Relaxed surfaces of Hf3Te2 (I4/mmm)

Miller indices refer to the conventional cell with roughly a = 3.7 Å, c = 18.7 Å. A slab's termination, or an adsorbate's site, needn't be the most stable one. Unless it was free, the lattice is the bulk crystal's, which may come from another functional.

A (001) slab (Hf3Te2), relaxed in r2SCAN+rVV10:
5
Lattice="3.6832 0 0 0 3.6832 0 0 0 21.0476" pbc="T T F"
Te 0 0 7.502
Hf 1.842 1.842 8.831
Hf 0 0 10.524
Hf 1.842 1.842 12.216
Te 0 0 13.546

A (001) slab with H added as an adsorbate (HHf6Te4), relaxed in r2SCAN+rVV10 with the first 6 atoms held:
11
Lattice="3.6832 3.6832 0 -3.6832 3.6832 0 0 0 21.0476" pbc="T T F"
Te 0 0 6.252
Te 0 3.683 6.252
Hf -1.842 1.842 7.581
Hf 1.842 1.842 7.581
Hf 0 0 9.274
Hf 0 3.683 9.274
Hf -1.842 1.841 11.05
Hf 1.842 1.842 10.979
Te 0 0 12.285
Te 0 3.683 12.285
H 1.843 1.843 12.848

A (001) slab with H added as an adsorbate (HHf6Te4), relaxed in r2SCAN+rVV10 with the first 6 atoms held:
11
Lattice="3.6832 3.6832 0 -3.6832 3.6832 0 0 0 21.0476" pbc="T T F"
Te 0 0 6.252
Te 0 3.683 6.252
Hf -1.842 1.842 7.581
Hf 1.842 1.842 7.581
Hf 0 0 9.274
Hf 0 3.683 9.274
H 0 1.842 10.074
Hf -1.823 5.525 10.97
Hf 1.823 5.525 10.97
Te 0 3.69 12.344
Te 0 7.36 12.344

A (001) slab with S added as an adsorbate (Hf6STe4), relaxed in r2SCAN+rVV10 with the first 6 atoms held:
11
Lattice="3.6832 3.6832 0 -3.6832 3.6832 0 0 0 21.0476" pbc="T T F"
Te 0 0 6.252
Te 0 3.683 6.252
Hf -1.842 1.842 7.581
Hf 1.842 1.842 7.581
Hf 0 0 9.274
Hf 0 3.683 9.274
Hf 1.842 1.842 10.802
Hf 1.841 5.524 11.006
Te 0.002 0.002 12.254
Te -0.001 3.682 12.254
S 1.843 1.843 13.309
